Relaxed structures: P-421c Pd4S(001) on Ia-3 Dy2O3(110)

6 cells of Pd4S(001) on 2 of Dy2O3(110), with [010] along [001]; the film is strained by +2.9% and −3.0% in the plane and +0.6% along its normal. The learned potential PET-MAD placed the film on the substrate, for up to three pairs of terminations. DFT then relaxed up to 6 Å on each side of the interface, with the rest of the substrate held and the rest of the film rigid, and the same atoms of each slab alone.

The interface (80 Dy, 120 O, 120 Pd and 30 S atoms), relaxed in r2SCAN+rVV10:
350
Lattice="6.1025 8.6302 0 -12.205 8.6302 0 0 0 46.08" pbc="T T F"
O 0.855 4.252 7.08
O -8.381 10.965 7.142
O 0.773 10.965 7.142
O -2.197 12.883 7.08
O -2.51 5.915 7.298
O -6.71 6.97 7.338
O 2.444 6.97 7.338
Dy -7.895 8.844 7.267
Dy 1.259 8.844 7.267
O -5.561 14.545 7.298
Dy 1.538 2.22 7.447
Dy -1.514 10.85 7.447
Dy -4.55 6.518 7.476
Dy 4.603 6.518 7.476
O -0.663 1.954 7.65
Dy -1.242 4.162 7.625
O -3.714 10.584 7.65
Dy -4.293 12.792 7.625
O -9.94 8.647 7.689
O -0.786 8.647 7.689
Dy -7.433 5.336 8.792
Dy 1.72 5.336 8.792
O -3.91 7.819 9.029
O 5.244 7.819 9.029
O -5.121 5.219 9.069
Dy -1.712 7.254 9.105
O -6.963 9.442 9.091
O 2.191 9.442 9.091
O -8.172 13.849 9.069
Dy -4.764 15.884 9.105
Dy -7.804 11.621 9.181
Dy 1.349 11.621 9.181
O -2.562 3.377 9.326
O -0.466 5.39 9.327
O -5.613 12.008 9.326
O -3.517 14.021 9.327
Dy -1.689 1.255 9.431
O 2.08 3.1 9.366
Dy -4.74 9.885 9.431
O -0.971 11.73 9.366
O -9.888 8.53 10.742
O -0.734 8.53 10.742
O -7.102 6.427 10.817
O 2.052 6.427 10.817
Dy -4.781 6.618 10.861
Dy 4.372 6.618 10.861
O -0.462 2.306 11.006
O -3.514 10.936 11.006
Dy -1.512 4.323 11.081
O -2.577 6.33 11.145
Dy -7.633 8.63 11.093
Dy 1.521 8.63 11.093
Dy -4.564 12.954 11.081
O -5.628 14.96 11.145
Dy -10.474 10.652 11.309
Dy -1.32 10.652 11.309
O -8.157 10.84 11.309
O 0.997 10.84 11.309
O -5.364 8.703 11.404
O 3.79 8.703 11.404
Dy -10.483 7.412 12.706
Dy -1.329 7.412 12.706
O -2.576 3.229 12.782
O -5.106 5.572 12.792
O -5.628 11.86 12.782
O -8.157 14.202 12.792
Dy -1.329 1.357 12.947
O -0.475 5.247 12.87
Dy -7.431 5.672 12.947
Dy 1.722 5.672 12.947
Dy -4.38 9.987 12.947
O -3.526 13.878 12.87
O 2.054 3.459 13.023
O -0.997 12.089 13.023
O -8.301 7.831 13.101
O 0.852 7.831 13.101
O -11.353 9.435 13.112
O -2.199 9.435 13.112
Dy -4.774 3.375 13.188
Dy -7.825 12.006 13.188
O -5.25 8.624 14.496
O 3.904 8.624 14.496
Dy -1.722 4.454 14.575
O -2.324 6.708 14.584
Dy -4.774 13.084 14.575
O -5.375 15.338 14.584
O -8.427 10.47 14.727
O 0.727 10.47 14.727
Dy 1.526 2.158 14.815
Dy -4.577 6.473 14.815
Dy 4.577 6.473 14.815
Dy -1.526 10.788 14.815
O -0.727 2.476 14.904
O -3.779 11.106 14.904
O -6.83 6.237 15.046
O 2.324 6.237 15.046
O -3.904 4.321 15.135
Dy -7.431 8.491 15.056
Dy 1.722 8.491 15.056
O -6.955 12.951 15.135
Dy -1.329 0.94 16.443
Dy -4.38 9.57 16.443
O 2.199 3.51 16.519
O -0.852 5.114 16.529
O -0.852 12.14 16.519
O -3.904 13.744 16.529
O -11.208 9.486 16.607
O -2.054 9.486 16.607
Dy -1.722 7.273 16.684
Dy -7.825 11.588 16.684
Dy 1.329 11.588 16.684
Dy -4.774 15.904 16.684
O -4.048 7.374 16.838
O 5.106 7.374 16.838
O -8.679 7.698 16.76
O 0.475 7.698 16.76
O -6.577 9.716 16.849
O 2.576 9.716 16.849
Dy -7.825 5.533 16.925
Dy 1.329 5.533 16.925
O -3.779 4.233 18.233
O -6.83 12.863 18.233
O -0.997 2.112 18.321
Dy 1.329 2.297 18.311
O -4.048 10.743 18.321
Dy -1.722 10.927 18.311
O -6.577 6.612 18.464
O 2.576 6.612 18.464
Dy -1.526 4.315 18.552
Dy -7.628 8.63 18.552
Dy 1.526 8.63 18.552
O -8.679 10.648 18.641
O 0.475 10.648 18.641
Dy -4.577 12.945 18.552
Dy -4.38 6.334 18.793
O -2.054 6.518 18.784
Dy -7.431 14.964 18.793
O -5.106 15.148 18.784
O 0.727 4.397 18.872
O -2.324 13.028 18.872
Dy -4.374 3.11 20.174
O 0.456 7.549 20.242
Dy -7.428 11.731 20.183
O -8.666 7.541 20.278
O 2.575 9.571 20.348
O -11.212 9.891 20.266
O -2.073 9.868 20.263
Dy -1.334 1.37 20.419
Dy -7.416 5.665 20.443
Dy 1.732 5.677 20.39
O 5.113 7.798 20.434
O -6.582 9.551 20.36
Dy -4.397 9.984 20.426
O -4.054 7.761 20.523
O -2.191 3.549 20.582
O -5.237 5.128 20.606
Dy -10.877 7.698 20.626
O -5.243 12.157 20.586
O -8.309 13.75 20.553
Dy -1.751 7.68 20.655
O 0.901 4.318 21.975
Dy 1.309 8.754 22.027
O -8.43 10.99 22.04
O 0.695 11.001 22.012
O -2.166 12.931 22.025
Dy -7.81 8.74 22.088
O -5.389 14.83 22.183
Dy 1.505 2.147 22.29
O -2.307 6.185 22.262
Dy 4.564 6.525 22.266
O 2.32 6.817 22.311
Dy -1.572 10.767 22.287
Dy -4.588 6.465 22.389
O -6.828 6.765 22.413
O -0.759 1.972 22.519
O -3.817 10.545 22.541
Dy -1.308 4.194 22.563
O -9.998 8.646 22.613
O -0.861 8.623 22.617
Dy -4.407 12.833 22.581
O 5.261 7.998 23.729
Dy 1.782 5.277 23.813
O -8.169 13.732 23.855
O -5.167 5.09 24.042
O -3.821 7.883 23.981
O 2.128 9.403 24.022
Dy -1.331 13.844 23.952
Dy -4.885 16.02 24.033
O -2.623 3.336 24.114
Dy -1.642 7.285 24.11
O -6.946 9.449 24.056
Dy 1.297 11.522 24.06
Dy -7.845 11.581 24.094
O -3.508 14.264 24.096
O 2.102 3.094 24.226
O -0.385 5.479 24.237
O -1.014 11.616 24.236
O -5.646 11.974 24.171
Dy 4.26 9.817 24.317
Dy -4.834 9.868 24.393
Pd -10.89 10.455 25.649
Pd 0.654 8.861 25.757
Pd 3.938 5.581 25.941
Pd -2.513 4.302 26.031
Pd 0.214 4.472 26.132
Pd -3.831 7.255 26.067
Pd -3.684 14.244 26.151
Pd -5.077 4.883 26.287
Pd -7.59 9.644 26.275
Pd -0.597 11.32 26.25
Pd -6.576 7.199 26.367
Pd -3.298 11.577 26.503
Pd -5.934 12.418 26.474
Pd -2.048 9.207 26.713
Pd -6.115 15.421 26.741
S 0.056 0.424 26.816
Pd 3.87 8.265 26.777
Pd 1.623 6.745 26.916
Pd -9.871 8.253 27.037
Pd -1.323 2.22 27.074
Pd -1.156 6.49 27.094
Pd -8.93 11.955 27.194
Pd -4.932 9.423 27.278
Pd 2.114 10.637 27.266
Pd -1.464 13.573 27.466
S 1.628 4.742 27.967
S -6.654 10.847 27.994
S -2.791 7.593 28.094
S 0.538 12.141 28.098
S -3.475 14.866 28.24
Pd 3.714 5.831 28.631
Pd -0.147 8.649 28.582
Pd -3.397 4.42 28.686
Pd -4.829 6.881 28.695
Pd 0.6 1.395 28.819
Pd -0.516 4.148 28.793
Pd -7.611 7.318 28.859
Pd -8.649 9.85 28.887
Pd -1.52 11.113 28.863
Pd -4.48 11.563 28.914
Pd -5.565 14.049 28.902
Pd 2.59 8.432 28.968
Pd -2.132 1.998 29.805
Pd 0.956 6.278 29.819
Pd 5.203 7.888 29.811
Pd -3.139 9.1 29.805
Pd 2.116 3.555 29.907
Pd -6.167 4.855 29.926
Pd -1.902 6.449 29.921
Pd -10.319 7.761 29.914
Pd -5.974 9.327 29.916
Pd 1.152 10.753 29.947
Pd -7.263 12.126 29.873
Pd -2.859 13.534 29.998
S -2.02 4.146 30.669
S -6.103 7.122 30.749
S 1.002 8.47 30.679
S -10.163 9.959 30.749
S -3.038 11.264 30.745
S -7.137 14.377 30.706
Pd -0.075 1.367 31.624
Pd -4.144 4.244 31.624
Pd 0.08 4.225 31.625
Pd 2.976 5.682 31.624
Pd -8.212 7.12 31.624
Pd -3.989 7.101 31.625
Pd 3.131 8.54 31.625
Pd -1.092 8.559 31.624
Pd -8.057 9.978 31.625
Pd -5.161 11.435 31.624
Pd -0.937 11.417 31.625
Pd -5.006 14.293 31.625
Pd -2.242 2.618 32.683
Pd -6.31 5.495 32.683
Pd -1.828 5.843 32.682
Pd 0.809 6.933 32.683
Pd -10.379 8.372 32.683
Pd -5.896 8.72 32.682
Pd -3.259 9.81 32.683
Pd 1.223 10.158 32.682
Pd -9.964 11.597 32.682
Pd -7.327 12.687 32.683
Pd -2.845 13.035 32.682
Pd -6.913 15.912 32.682
S 1.526 4.951 33.607
S -2.542 7.828 33.607
S 4.577 9.266 33.607
S -6.611 10.705 33.607
S 0.509 12.143 33.607
S -3.56 15.02 33.607
Pd 0.513 1.49 34.42
Pd -0.51 4.092 34.421
Pd -3.555 4.367 34.42
Pd 3.565 5.805 34.42
Pd -4.579 6.969 34.421
Pd -7.623 7.243 34.42
Pd 2.541 8.408 34.421
Pd -0.504 8.682 34.42
Pd -8.647 9.846 34.421
Pd -1.528 11.284 34.421
Pd -4.572 11.558 34.42
Pd -5.596 14.161 34.421
Pd -2.153 1.994 35.471
Pd 2.158 3.59 35.468
Pd -6.221 4.87 35.471
Pd 0.899 6.309 35.471
Pd -1.91 6.466 35.468
Pd -10.289 7.747 35.471
Pd 5.209 7.905 35.468
Pd -3.17 9.186 35.471
Pd -5.979 9.343 35.468
Pd 1.141 10.781 35.468
Pd -7.238 12.062 35.471
Pd -2.928 13.658 35.468
S -2.028 4.232 36.271
S -6.096 7.108 36.271
S 1.023 8.547 36.271
S -10.165 9.985 36.271
S -3.045 11.424 36.271
S -7.113 14.3 36.271
Pd -0.032 1.401 37.32
Pd 0.046 4.17 37.325
Pd -4.101 4.278 37.32
Pd 3.019 5.717 37.32
Pd -4.023 7.047 37.325
Pd -8.169 7.155 37.32
Pd 3.097 8.485 37.325
Pd -1.05 8.593 37.32
Pd -8.091 9.924 37.325
Pd -0.971 11.362 37.325
Pd -5.118 11.47 37.32
Pd -5.04 14.239 37.325
Pd -2.299 2.594 38.183
Pd -6.367 5.471 38.183
Pd -1.761 5.852 38.176
Pd 0.752 6.909 38.183
Pd -10.435 8.348 38.183
Pd -5.83 8.729 38.176
Pd -3.316 9.786 38.183
Pd 1.29 10.168 38.176
Pd -9.898 11.606 38.176
Pd -7.384 12.663 38.183
Pd -2.778 13.044 38.176
Pd -6.847 15.921 38.176
S 1.537 4.943 38.992
S -2.532 7.819 38.992
S 4.588 9.258 38.992
S -6.6 10.696 38.992
S 0.519 12.134 38.992
S -3.549 15.011 38.992

The strained slab of P-421c Pd4S(001) alone (120 Pd and 30 S atoms), relaxed in r2SCAN+rVV10:
150
Lattice="6.1025 8.6302 0 -12.205 8.6302 0 0 0 26.88" pbc="T T F"
S -0.382 0.555 6.691
Pd -3.561 7.013 7.225
Pd -7.622 9.862 7.242
Pd -0.461 11.276 7.222
Pd -4.503 14.131 7.237
Pd 0.456 4.065 7.328
Pd -2.348 4.462 7.508
Pd -6.391 7.336 7.505
Pd 3.645 8.395 7.458
Pd 0.791 8.734 7.524
Pd -10.591 10.139 7.462
Pd -3.317 11.644 7.502
Pd -7.384 14.475 7.485
Pd 1.98 6.378 7.604
Pd -6.149 12.137 7.709
Pd -5.146 4.986 7.77
Pd -9.2 7.835 7.767
Pd -2.111 9.294 7.763
Pd -1.232 2.096 8.056
Pd -8.901 12.227 8.148
Pd -0.761 6.518 8.15
Pd -4.858 9.425 8.17
Pd -1.758 13.708 8.164
Pd 2.258 10.798 8.283
Pd -5.869 16.468 8.344
S 1.625 4.777 9.119
S -2.495 7.579 9.139
S 0.503 11.928 9.147
S -6.606 10.515 9.16
S -3.504 14.78 9.157
Pd -4.653 6.97 9.797
Pd 2.507 8.439 9.836
Pd -8.751 9.842 9.789
Pd -1.624 11.273 9.794
Pd -5.669 14.123 9.812
Pd -0.567 4.094 9.852
Pd -3.467 4.399 9.941
Pd 3.621 5.887 9.877
Pd -7.544 7.263 9.94
Pd -0.435 8.71 9.921
Pd -4.498 11.568 9.936
Pd 0.55 1.472 9.969
Pd -2.136 1.94 10.784
Pd -6.199 4.844 10.833
Pd 0.931 6.293 10.805
Pd -10.303 7.703 10.829
Pd -3.157 9.144 10.824
Pd -7.255 12.083 10.85
Pd 5.172 7.912 10.887
Pd 2.16 3.529 10.975
Pd -1.869 6.392 11.006
Pd -5.956 9.291 10.989
Pd 1.164 10.726 10.999
Pd -2.894 13.583 10.999
S 1.02 8.446 11.742
S -7.136 14.348 11.745
S -2.042 4.052 11.76
S -6.116 7.016 11.787
S -10.193 9.874 11.768
S -3.069 11.306 11.79
Pd -0.099 1.364 12.652
Pd -4.167 4.241 12.652
Pd 0.056 4.222 12.653
Pd 2.952 5.679 12.652
Pd -8.236 7.118 12.652
Pd -4.012 7.099 12.653
Pd 3.108 8.537 12.653
Pd -1.116 8.556 12.652
Pd -8.08 9.976 12.653
Pd -5.184 11.433 12.652
Pd -0.961 11.414 12.653
Pd -5.029 14.291 12.653
Pd -2.265 2.616 13.711
Pd -6.334 5.492 13.711
Pd -1.851 5.841 13.71
Pd 0.786 6.931 13.711
Pd -10.402 8.369 13.711
Pd -5.92 8.717 13.71
Pd -3.282 9.807 13.711
Pd 1.2 10.156 13.71
Pd -9.988 11.594 13.71
Pd -7.351 12.684 13.711
Pd -2.868 13.032 13.71
Pd -6.937 15.909 13.71
S 1.502 4.949 14.635
S -2.566 7.825 14.635
S 4.554 9.264 14.635
S -6.634 10.702 14.635
S 0.485 12.14 14.635
S -3.583 15.017 14.635
Pd 0.49 1.487 15.449
Pd -0.534 4.09 15.449
Pd -3.578 4.364 15.449
Pd 3.541 5.802 15.449
Pd -4.602 6.967 15.449
Pd -7.647 7.241 15.449
Pd 2.517 8.405 15.449
Pd -0.527 8.679 15.449
Pd -8.671 9.843 15.449
Pd -1.551 11.282 15.449
Pd -4.595 11.556 15.449
Pd -5.619 14.159 15.449
Pd -2.176 1.991 16.5
Pd 2.134 3.587 16.497
Pd -6.245 4.868 16.5
Pd 0.875 6.306 16.5
Pd -1.934 6.464 16.497
Pd -10.313 7.745 16.5
Pd 5.186 7.902 16.497
Pd -3.193 9.183 16.5
Pd -6.002 9.34 16.497
Pd 1.117 10.779 16.497
Pd -7.262 12.06 16.5
Pd -2.951 13.655 16.497
S -2.051 4.229 17.299
S -6.12 7.106 17.299
S 1 8.544 17.299
S -10.188 9.983 17.299
S -3.068 11.421 17.299
S -7.137 14.298 17.299
Pd -0.056 1.399 18.348
Pd -4.124 4.276 18.348
Pd 2.995 5.714 18.348
Pd -8.193 7.152 18.348
Pd -1.073 8.591 18.348
Pd -5.141 11.468 18.348
Pd 0.022 4.168 18.353
Pd -4.046 7.044 18.353
Pd 3.073 8.483 18.353
Pd -8.114 9.921 18.353
Pd -0.995 11.36 18.353
Pd -5.063 14.236 18.353
Pd -2.322 2.592 19.212
Pd -6.391 5.468 19.212
Pd -1.785 5.85 19.204
Pd 0.729 6.907 19.212
Pd -10.459 8.345 19.212
Pd -5.853 8.727 19.204
Pd -3.339 9.784 19.212
Pd 1.266 10.165 19.204
Pd -9.921 11.603 19.204
Pd -7.408 12.66 19.212
Pd -2.802 13.042 19.204
Pd -6.87 15.918 19.204
S 1.513 4.94 20.021
S -2.555 7.817 20.021
S 4.564 9.255 20.021
S -6.624 10.694 20.021
S 0.496 12.132 20.021
S -3.572 15.009 20.021

The interface (80 Dy, 120 O, 120 Pd and 30 S atoms), relaxed in r2SCAN+rVV10:
350
Lattice="6.1025 8.6302 0 -12.205 8.6302 0 0 0 46.08" pbc="T T F"
Dy 1.732 5.115 7.141
O -3.74 7.994 7.108
O 5.414 7.994 7.108
O -7.06 9.449 7.098
O 2.094 9.449 7.098
Dy -1.32 13.746 7.141
O -5.233 5.131 7.18
O -8.284 13.761 7.18
O -0.434 5.513 7.306
Dy -7.833 11.553 7.343
Dy 1.32 11.553 7.343
O -3.485 14.143 7.306
O 2.042 3.065 7.43
Dy -1.75 7.255 7.359
O -1.009 11.695 7.43
Dy -4.801 15.885 7.359
O -2.672 3.267 7.494
Dy -4.907 9.812 7.519
Dy 4.247 9.812 7.519
O -5.723 11.897 7.494
Dy -4.766 6.594 8.723
Dy 4.388 6.594 8.723
O -9.911 8.537 8.728
O -0.758 8.537 8.728
O -7.12 6.392 8.854
O 2.034 6.392 8.854
O -0.49 2.267 9.012
Dy -1.495 4.277 8.978
Dy -7.655 8.612 9.044
Dy 1.499 8.612 9.044
O -3.541 10.897 9.012
Dy -4.546 12.907 8.978
O -2.559 6.322 9.131
O -5.611 14.952 9.131
Dy -10.522 10.642 9.33
Dy -1.368 10.642 9.33
O -5.421 8.723 9.379
O 3.733 8.723 9.379
O -8.19 10.804 9.369
O 0.964 10.804 9.369
Dy -1.329 7.393 10.745
Dy -4.38 16.023 10.745
O -2.567 3.245 10.793
O -5.09 5.603 10.77
O -5.618 11.875 10.793
O -8.141 14.234 10.77
O -0.474 5.253 10.876
O -3.526 13.883 10.876
Dy -1.348 1.363 10.956
O 2.048 3.466 11.041
Dy -7.429 5.671 10.972
Dy 1.725 5.671 10.972
Dy -4.399 9.993 10.956
O -1.004 12.096 11.041
O -8.321 7.826 11.115
O 0.833 7.826 11.115
O -11.358 9.418 11.131
O -2.204 9.418 11.131
Dy -4.761 3.39 11.194
Dy -7.813 12.021 11.194
O -5.25 8.624 12.506
O 3.904 8.624 12.506
Dy -1.722 4.454 12.585
O -2.324 6.708 12.595
Dy -4.774 13.084 12.585
O -5.375 15.338 12.595
O -8.427 10.47 12.738
O 0.727 10.47 12.738
Dy 1.526 2.158 12.826
Dy -4.577 6.473 12.826
Dy 4.577 6.473 12.826
Dy -1.526 10.788 12.826
O -0.727 2.476 12.915
O -3.779 11.106 12.915
O -3.904 4.321 13.146
O -6.83 6.237 13.057
O 2.324 6.237 13.057
Dy -7.431 8.491 13.067
Dy 1.722 8.491 13.067
O -6.955 12.951 13.146
Dy -1.329 0.94 14.454
O 2.199 3.51 14.53
O -0.852 5.114 14.54
Dy -4.38 9.57 14.454
O -0.852 12.14 14.53
O -3.904 13.744 14.54
O -11.208 9.486 14.618
O -2.054 9.486 14.618
Dy -1.722 7.273 14.695
Dy -7.825 11.588 14.695
Dy 1.329 11.588 14.695
Dy -4.774 15.904 14.695
O -4.048 7.374 14.849
O 5.106 7.374 14.849
O -8.679 7.698 14.771
O 0.475 7.698 14.771
Dy -7.825 5.533 14.935
Dy 1.329 5.533 14.935
O -6.577 9.716 14.86
O 2.576 9.716 14.86
O -3.779 4.233 16.244
O -6.83 12.863 16.244
O -0.997 2.112 16.332
Dy 1.329 2.297 16.322
O -4.048 10.743 16.332
Dy -1.722 10.927 16.322
O -6.577 6.612 16.475
O 2.576 6.612 16.475
Dy -1.526 4.315 16.563
Dy -7.628 8.63 16.563
Dy 1.526 8.63 16.563
Dy -4.577 12.945 16.563
O -8.679 10.648 16.652
O 0.475 10.648 16.652
Dy -4.38 6.334 16.804
O -2.054 6.518 16.794
Dy -7.431 14.964 16.804
O -5.106 15.148 16.794
O 0.727 4.397 16.883
O -2.324 13.028 16.883
Dy -4.38 3.097 18.191
Dy -7.432 11.727 18.191
O -8.679 7.545 18.267
O 0.475 7.545 18.267
O -11.208 9.887 18.277
O -2.054 9.887 18.277
Dy -1.329 1.357 18.432
Dy -7.431 5.672 18.432
Dy 1.722 5.672 18.432
O -6.577 9.563 18.355
O 2.576 9.563 18.355
Dy -4.38 9.987 18.432
O -4.048 7.774 18.508
O 5.106 7.774 18.508
O -2.199 3.516 18.586
O -5.25 5.12 18.597
O -5.25 12.146 18.586
O -8.301 13.75 18.597
Dy -10.876 7.691 18.672
Dy -1.722 7.691 18.672
O 0.824 4.324 19.97
O -8.431 11.008 20.042
O -2.197 12.94 19.992
Dy -7.835 8.764 20.055
Dy 1.326 8.782 20.074
O 0.732 11.036 20.079
O -5.366 14.778 20.206
Dy 1.515 2.169 20.272
O -2.329 6.171 20.251
Dy -4.579 6.479 20.32
Dy 4.568 6.485 20.275
Dy -1.519 10.777 20.303
O -6.84 6.787 20.395
O 2.329 6.807 20.357
O -0.734 1.931 20.52
Dy -1.333 4.185 20.546
O -3.786 10.539 20.542
Dy -4.361 12.789 20.517
O -10.018 8.639 20.604
O -0.86 8.629 20.64
Dy 1.737 5.294 21.92
Dy -7.423 5.262 21.963
O 5.23 7.815 22.004
O -6.997 9.416 22.04
O 2.203 9.478 22.032
O -8.145 13.807 22.02
O -5.13 5.212 22.116
O -3.935 7.816 22.085
Dy -7.821 11.62 22.117
Dy -4.793 15.887 22.144
Dy 1.347 11.641 22.195
O -5.614 12.006 22.243
O 2.097 3.086 22.256
O -2.551 3.425 22.309
Dy -1.716 7.274 22.263
O -0.985 11.686 22.316
Dy -1.688 1.246 22.443
O -0.474 5.387 22.377
O -3.546 13.995 22.35
Dy -4.79 9.839 22.467
O 2.122 6.595 23.593
O -9.936 8.643 23.602
O -0.373 2.406 23.742
Dy 4.336 6.638 23.723
O -0.693 8.598 23.72
O -7.099 6.506 23.778
Dy -4.811 6.687 23.842
O -3.473 10.96 23.87
Dy -4.624 12.949 23.934
Dy -1.433 4.3 24.006
O -2.68 6.163 24.028
Dy 1.592 8.647 24.005
Dy -7.672 8.652 24.024
O -5.667 14.874 24.01
Dy -10.498 10.678 24.108
Dy -1.289 10.61 24.193
O -8.194 10.868 24.169
O 0.968 10.911 24.227
O -5.47 8.773 24.341
O 3.813 8.757 24.313
Pd -4.853 16.293 25.344
Pd -7.946 12.537 25.356
Pd -6.978 5.806 25.846
Pd -0.113 7.423 26.007
Pd -3.697 10.884 26.025
Pd -2.652 2.237 26.075
Pd -2.558 6.346 26.115
Pd 4.63 8.257 26.223
Pd 0.702 10.545 26.277
Pd -3.518 13.853 26.345
Pd -5.943 9.391 26.36
Pd 1.749 3.497 26.465
S -7.954 14.356 26.646
Pd -4.441 4.373 26.828
Pd 2.027 6.031 26.842
S -10.48 9.389 26.756
Pd -8.665 7.71 26.991
Pd -5.863 12.251 27.037
Pd -0.562 4.671 27.066
Pd -1.722 9.268 27.086
Pd -8.498 10.477 27.11
Pd -1.452 12.117 27.053
Pd -0.226 1.883 27.158
Pd -4.907 7.025 27.18
Pd 2.287 8.599 27.334
Pd -5.928 15.065 27.379
S -2.628 5.076 28.022
S -3.696 12.155 27.951
S -6.726 8.011 28.095
S 0.304 9.396 28.176
Pd -7.986 13.028 28.613
Pd -2.73 2.778 28.694
Pd -6.932 5.691 28.652
Pd 0.176 7.101 28.722
Pd -3.848 9.941 28.71
Pd -2.636 7.294 28.78
Pd -10.914 8.586 28.841
Pd 4.62 8.662 28.868
Pd -6.564 10.185 28.888
Pd 0.492 11.595 28.908
Pd -3.659 14.508 28.926
Pd 1.461 4.391 28.961
Pd -4.237 5.195 29.802
Pd 2.906 6.683 29.769
Pd -9.373 10.725 29.834
Pd -0.126 2.361 29.86
Pd -1.205 4.957 29.923
Pd -8.319 8.105 29.888
Pd -1.231 9.535 29.931
Pd -2.256 12.157 29.884
Pd -5.271 12.413 29.869
Pd -5.31 7.789 29.951
Pd 1.883 9.272 29.994
Pd -6.382 14.958 29.978
S -2.125 1.523 30.645
S -7.371 11.605 30.607
S 0.92 5.859 30.686
S -3.263 8.682 30.696
S -0.188 13.028 30.701
S -4.328 15.872 30.738
Pd -2.99 3.476 31.62
Pd 1.487 3.815 31.619
Pd -7.058 6.353 31.62
Pd -2.581 6.692 31.619
Pd 0.061 7.791 31.62
Pd 4.538 8.13 31.619
Pd -11.127 9.229 31.62
Pd -6.65 9.569 31.619
Pd -4.007 10.668 31.62
Pd 0.47 11.007 31.619
Pd -8.075 13.544 31.62
Pd -3.599 13.884 31.619
Pd -0.828 2.217 32.677
Pd -4.897 5.093 32.677
Pd -0.68 5.066 32.678
Pd 2.223 6.532 32.677
Pd -4.748 7.943 32.678
Pd -8.965 7.97 32.677
Pd -1.845 9.409 32.677
Pd 2.372 9.382 32.678
Pd -8.816 10.82 32.678
Pd -5.914 12.285 32.677
Pd -1.697 12.258 32.678
Pd -5.765 15.135 32.678
S 1.281 2.204 33.601
S -2.787 5.081 33.601
S 4.332 6.519 33.601
S -6.856 7.958 33.601
S 0.264 9.396 33.601
S -3.804 12.273 33.601
Pd -2.918 2.875 34.416
Pd 1.407 4.411 34.415
Pd -6.986 5.752 34.416
Pd 0.133 7.19 34.416
Pd -2.662 7.288 34.415
Pd -11.055 8.629 34.416
Pd 4.458 8.726 34.415
Pd -3.935 10.067 34.416
Pd -6.73 10.165 34.415
Pd 0.389 11.603 34.415
Pd -8.003 12.944 34.416
Pd -3.679 14.48 34.415
Pd -0.213 2.346 35.463
Pd -1.298 4.942 35.466
Pd -4.282 5.223 35.463
Pd 2.838 6.662 35.463
Pd -5.366 7.819 35.466
Pd -8.35 8.1 35.463
Pd 1.753 9.258 35.466
Pd -1.23 9.538 35.463
Pd -9.435 10.696 35.466
Pd -2.315 12.134 35.466
Pd -5.299 12.415 35.463
Pd -6.383 15.011 35.466
S 0.77 5.806 36.266
S -3.298 8.683 36.266
S 3.822 10.121 36.266
S -7.366 11.559 36.266
S -0.247 12.998 36.266
S -4.315 15.875 36.266
Pd -3.03 3.425 37.319
Pd 1.505 3.867 37.315
Pd -7.098 6.302 37.319
Pd -2.563 6.744 37.315
Pd 0.021 7.74 37.319
Pd 4.556 8.182 37.315
Pd -11.167 9.179 37.319
Pd -6.631 9.62 37.315
Pd -4.047 10.617 37.319
Pd 0.488 11.059 37.315
Pd -8.115 13.494 37.319
Pd -3.58 13.936 37.315
Pd -0.842 2.282 38.17
Pd -0.683 5.005 38.178
Pd -4.91 5.159 38.17
Pd 2.209 6.598 38.17
Pd -4.752 7.881 38.178
Pd -8.978 8.036 38.17
Pd 2.368 9.32 38.178
Pd -1.859 9.474 38.17
Pd -8.82 10.758 38.178
Pd -1.7 12.197 38.178
Pd -5.927 12.351 38.17
Pd -5.769 15.073 38.178
S 1.27 2.212 38.987
S -2.799 5.088 38.987
S 4.321 6.527 38.987
S -6.867 7.965 38.987
S 0.253 9.404 38.987
S -3.816 12.28 38.987
